Trigonal KRb3BeP2 from first principles

KRb3BeP2 was built from Rb4BeP2 (R-3m; itself a constructed crystal) by replacing 25% of the Rb by K in an ordered pattern.

How was it computed?
Our DFT code relaxed the cell in r2SCAN, with our DFT code's soft PAW datasets, plane waves to 500 eV, Gaussian smearing of 0.02 eV. That geometry also served for the hybrid HSE06 (Quantum ESPRESSO). A copy was also relaxed with PBEsol (our DFT code).

Computing times, on virtual CPUs of a shared AMD EPYC server
Method | k-points | One run
r2SCAN (our DFT code) | 5×5×5 | 45 s on 1 CPU
PBEsol (our DFT code) | 5×5×5 | 24 s on 1 CPU
r2SCAN+D3(BJ)-ATM (our DFT code) | 5×5×5 | 24 s on 1 CPU
HSE06 (Quantum ESPRESSO) | 3×3×3 | not given
One run is the wall time to compute the 7-atom cell from scratch, at fixed geometry with those k-points, plus any analysis of its bands, orbitals and charges, which differs between methods.

The formation energy's elemental references include orthorhombic P.

Where are the atoms?
The crystal is trigonal (R3m). Its primitive cell in extended XYZ format, in Å:
7
Lattice="2.8971 5.0179 0 -2.8971 5.0179 0 0 -3.3453 8.4855" pbc="T T T"
Be 0 0 0.019
P 0 0 2.004
P 0 6.691 6.511
K 0 0 5.296
Rb 0 6.691 3.17
Rb 0 3.345 1.021
Rb 0 3.345 7.436

What does the calculation predict?
Band gap (eV): r2SCAN gives 1.39, HSE06 gives 1.63, PBEsol gives 1.02
Formation energy (eV/atom): r2SCAN gives −0.490, PBEsol gives −0.339
Volume per atom (Å³): r2SCAN gives 35.24, PBEsol gives 34.03
Mean static permittivity: r2SCAN gives 8.1
Bulk modulus (GPa): PBEsol gives 17
Harmonic-mean electron mass (m_e): r2SCAN gives 0.326, PBEsol gives 0.294

In r2SCAN the gap is indirect; the valence edge is mainly P p; the conduction edge is mainly Rb s and P s.

What is known of its stability?
At 0 K, r2SCAN finds no imaginary vibration at the zone centre. Its r2SCAN energy of mixing from Rb4BeP2 and K4BeP2 in the R-3m structure is +6 meV/atom.